Relaxed surfaces of LuPtB3 (Cmcm)

Miller indices refer to the conventional cell with roughly a = 3.6 Å, b = 18.5 Å, c = 3.2 Å. A slab's termination, or an adsorbate's site, needn't be the most stable one. Unless it was free, the lattice is the bulk crystal's, which may come from another functional.

A (010) slab (6 B, 2 Lu and 2 Pt atoms), relaxed in RPBE:
10
Lattice="3.2525 0 0 0 3.6186 0 0 0 23.0168" pbc="T T F"
Pt 2.439 0 7.763
B 0.813 1.809 8.234
B 2.439 1.809 9.13
Lu 0.813 0 10.113
B 2.439 1.809 11.038
B 0.813 1.809 11.979
Lu 2.439 0 12.903
B 0.813 1.809 13.887
B 2.439 1.809 14.783
Pt 0.813 0 15.254

A (010) slab with H added as an adsorbate (24 B, 1 H, 8 Lu and 8 Pt atoms), relaxed in RPBE with the first 24 atoms held:
41
Lattice="0 7.2372 0 -6.5049 -3.6186 0 0 0 23.0168" pbc="T T F"
Pt -4.066 0 6.513
Pt -0.813 0 6.513
Pt -4.066 3.619 6.513
Pt -0.813 3.619 6.513
B -5.692 -1.809 6.984
B -5.692 1.809 6.984
B -2.439 1.809 6.984
B -2.439 5.428 6.984
B -4.066 -1.809 7.88
B -4.066 1.809 7.88
B -0.813 1.809 7.88
B -0.813 5.428 7.88
Lu -5.692 0 8.863
Lu -2.439 0 8.863
Lu -5.692 3.619 8.863
Lu -2.439 3.619 8.863
B -4.066 -1.809 9.788
B -4.066 1.809 9.788
B -0.813 1.809 9.788
B -0.813 5.428 9.788
B -5.692 -1.809 10.729
B -5.692 1.809 10.729
B -2.439 1.809 10.729
B -2.439 5.428 10.729
Lu -0.801 -0.001 11.637
Lu -0.801 3.62 11.637
Lu -4.062 -0.043 11.686
Lu -4.063 3.662 11.686
B -5.471 1.809 12.467
B -2.338 1.809 12.495
B -2.454 5.428 12.666
B -5.662 -1.809 12.829
B -4.096 1.81 13.542
B -0.809 1.808 13.535
B -4.018 -1.809 13.634
B -1.128 5.427 13.787
Pt -2.435 0.232 14.027
Pt -6.008 0.357 14.028
Pt -6.008 3.262 14.028
Pt -2.436 3.385 14.027
H -4.018 -1.807 14.862

A (010) slab with H added as an adsorbate (24 B, 1 H, 8 Lu and 8 Pt atoms), relaxed in RPBE with the first 24 atoms held:
41
Lattice="0 7.2372 0 -6.5049 -3.6186 0 0 0 23.0168" pbc="T T F"
Pt -4.066 0 6.513
Pt -0.813 0 6.513
Pt -4.066 3.619 6.513
Pt -0.813 3.619 6.513
B -5.692 -1.809 6.984
B -5.692 1.809 6.984
B -2.439 1.809 6.984
B -2.439 5.428 6.984
B -4.066 -1.809 7.88
B -4.066 1.809 7.88
B -0.813 1.809 7.88
B -0.813 5.428 7.88
Lu -5.692 0 8.863
Lu -2.439 0 8.863
Lu -5.692 3.619 8.863
Lu -2.439 3.619 8.863
B -4.066 -1.809 9.788
B -4.066 1.809 9.788
B -0.813 1.809 9.788
B -0.813 5.428 9.788
B -5.692 -1.809 10.729
B -5.692 1.809 10.729
B -2.439 1.809 10.729
B -2.439 5.428 10.729
Lu -0.833 -0.004 11.646
Lu -4.046 -0.015 11.654
Lu -4.066 3.646 11.687
Lu -0.812 3.631 11.697
B -2.459 1.763 12.506
B -5.721 1.829 12.583
B -5.708 -1.793 12.698
B -2.447 5.414 12.899
B -4.13 -1.781 13.548
B -0.898 1.758 13.534
B -0.737 5.449 13.533
B -3.992 1.795 13.56
Pt -5.492 0.135 14.029
Pt -2.416 3.404 14.034
Pt -5.758 3.592 14.005
Pt -2.385 0.215 14.193
H -2.398 -0.442 15.668

A (010) slab with OH added as an adsorbate (24 B, 1 H, 8 Lu, 1 O and 8 Pt atoms), relaxed in RPBE with the first 24 atoms held:
42
Lattice="0 7.2372 0 -6.5049 -3.6186 0 0 0 23.0168" pbc="T T F"
Pt -4.066 0 6.513
Pt -0.813 0 6.513
Pt -4.066 3.619 6.513
Pt -0.813 3.619 6.513
B -5.692 -1.809 6.984
B -5.692 1.809 6.984
B -2.439 1.809 6.984
B -2.439 5.428 6.984
B -4.066 -1.809 7.88
B -4.066 1.809 7.88
B -0.813 1.809 7.88
B -0.813 5.428 7.88
Lu -5.692 0 8.863
Lu -2.439 0 8.863
Lu -5.692 3.619 8.863
Lu -2.439 3.619 8.863
B -4.066 -1.809 9.788
B -4.066 1.809 9.788
B -0.813 1.809 9.788
B -0.813 5.428 9.788
B -5.692 -1.809 10.729
B -5.692 1.809 10.729
B -2.439 1.809 10.729
B -2.439 5.428 10.729
Lu -0.81 0 11.622
Lu -0.81 3.618 11.622
Lu -4.061 -0.044 11.676
Lu -4.061 3.662 11.678
B -5.47 1.808 12.462
B -2.429 1.809 12.473
B -5.684 -1.81 12.741
B -2.477 5.429 12.708
B -4.053 1.806 13.522
B -4.101 -1.81 13.643
B -0.755 1.807 13.59
B -1.141 5.424 13.801
Pt -2.303 0.285 14.039
Pt -6 0.376 14.012
Pt -6.005 3.238 14.015
Pt -2.297 3.332 14.04
O -4.031 -1.811 15.075
H -4.918 -1.815 15.485

A (010) slab with OH added as an adsorbate (24 B, 1 H, 8 Lu, 1 O and 8 Pt atoms), relaxed in RPBE with the first 24 atoms held:
42
Lattice="0 7.2372 0 -6.5049 -3.6186 0 0 0 23.0168" pbc="T T F"
Pt -4.066 0 6.513
Pt -0.813 0 6.513
Pt -4.066 3.619 6.513
Pt -0.813 3.619 6.513
B -5.692 -1.809 6.984
B -5.692 1.809 6.984
B -2.439 1.809 6.984
B -2.439 5.428 6.984
B -4.066 -1.809 7.88
B -4.066 1.809 7.88
B -0.813 1.809 7.88
B -0.813 5.428 7.88
Lu -5.692 0 8.863
Lu -2.439 0 8.863
Lu -5.692 3.619 8.863
Lu -2.439 3.619 8.863
B -4.066 -1.809 9.788
B -4.066 1.809 9.788
B -0.813 1.809 9.788
B -0.813 5.428 9.788
B -5.692 -1.809 10.729
B -5.692 1.809 10.729
B -2.439 1.809 10.729
B -2.439 5.428 10.729
Lu -0.819 0.004 11.622
Lu -0.808 3.623 11.622
Lu -4.066 -0.057 11.685
Lu -4.066 3.677 11.663
B -5.533 1.808 12.46
B -2.598 1.808 12.46
B -5.681 -1.807 12.672
B -2.45 5.431 12.672
B -4.066 1.827 13.536
B -4.066 -1.858 13.64
B -0.562 1.867 13.729
B -1.065 5.486 13.729
Pt -5.978 0.404 14.047
Pt -2.153 0.404 14.047
Pt -5.879 3.337 14
Pt -2.252 3.337 14
O -4.066 -1.488 15.037
H -4.066 -2.238 15.656

A (010) slab (24 B, 8 Lu and 8 Pt atoms), relaxed in RPBE with the first 24 atoms held:
40
Lattice="0 7.2372 0 -6.5049 -3.6186 0 0 0 23.0168" pbc="T T F"
Pt -4.066 0 6.513
Pt -0.813 0 6.513
Pt -4.066 3.619 6.513
Pt -0.813 3.619 6.513
B -5.692 -1.809 6.984
B -5.692 1.809 6.984
B -2.439 1.809 6.984
B -2.439 5.428 6.984
B -4.066 -1.809 7.88
B -4.066 1.809 7.88
B -0.813 1.809 7.88
B -0.813 5.428 7.88
Lu -5.692 0 8.863
Lu -2.439 0 8.863
Lu -5.692 3.619 8.863
Lu -2.439 3.619 8.863
B -4.066 -1.809 9.788
B -4.066 1.809 9.788
B -0.813 1.809 9.788
B -0.813 5.428 9.788
B -5.692 -1.809 10.729
B -5.692 1.809 10.729
B -2.439 1.809 10.729
B -2.439 5.428 10.729
Lu -4.066 -0.002 11.659
Lu -0.813 0.004 11.658
Lu -4.066 3.62 11.66
Lu -0.813 3.615 11.657
B -5.676 1.809 12.601
B -2.424 5.428 12.614
B -5.678 -1.809 12.682
B -2.427 1.809 12.659
B -4.034 -1.809 13.539
B -4.086 1.809 13.542
B -0.811 1.81 13.537
B -0.807 5.428 13.544
Pt -5.733 0.046 14.003
Pt -2.473 -0.022 14.001
Pt -5.732 3.573 14.003
Pt -2.472 3.641 14.001
